Computed properties of Ta2W5 (R-3m)

Ta2W5 was modelled from Ti2W5 (R-3m; itself a constructed crystal) by replacing Ti by Ta.

Structure relaxed by r2SCAN in our DFT code. Relaxed separately: PBEsol (our DFT code).

Computing times, on virtual CPUs of a shared AMD EPYC server
Method | k-points | One run
r2SCAN (our DFT code) | 11×11×11 | 1.9 min on 1 CPU
PBEsol (our DFT code) | 11×11×11 | 55 s on 1 CPU
OFR2 (VASP) | 11×11×11 | not given
r2SCAN+SOC (our DFT code) | 11×11×11 | 2.5 min on 2 CPUs
HSE06 (our DFT code) | 9×9×9 | 1.7 min on 12 CPUs
HISS (our DFT code) | 9×9×9 | 68 s on 12 CPUs
One run is the wall time to compute the 7-atom cell from scratch, at fixed geometry with those k-points, plus any analysis of its bands, orbitals and charges, which differs between methods.

The resistivity is only the part that phonons cause in a perfect, ordered crystal, by the Boltzmann equation with harmonic phonons and no thermal expansion. In tests, half of 74 compounds measured 1.1 to 2 times r2SCAN's value, or 1.2 to 2.1 times PBEsol's, in part from their defects. A quarter measured more, carbides often several times as much, and a few about a third less than was computed. Spin-orbit coupling is left out, and can matter with Ta or W: in tests with Ta, W, Re, Ir and Pt, leaving it out put the resistivity 4 to 36% low. The mean over directions is the inverse of the mean conductivity, and is near a polycrystal's value.

Formation energy (eV/atom): r2SCAN gives −0.094, PBEsol gives −0.095
Volume per atom (Å³): r2SCAN gives 16.38, PBEsol gives 16.13
Resistivity from phonons at 300 K (mean over directions), in μΩ cm: r2SCAN gives 4.83, PBEsol gives 4.37
Bulk modulus (GPa): PBEsol gives 290

It has no band gap in r2SCAN, and the states at the Fermi level are mainly W d and Ta d. It has none in HSE06 or HISS either. The machine-learned potential PET-MAD-S 1.6 disagrees on the bulk modulus, giving 206 GPa.

At 0 K, r2SCAN finds no imaginary vibration in a supercell of 448 atoms.

The crystal is trigonal (R-3m). Its primitive cell in POSCAR format:
Ta2W5
1.0
-4.5149 0 0
2.2574 -3.91 0
2.2574 1.3033 6.4934
Ta W
2 5
Direct
0.8545 0.4273 0.2818
0.1455 0.5727 0.7182
0 0 0
0.2889 0.1444 0.4333
0.7111 0.8556 0.5667
0.5712 0.2856 0.8568
0.4288 0.7144 0.1432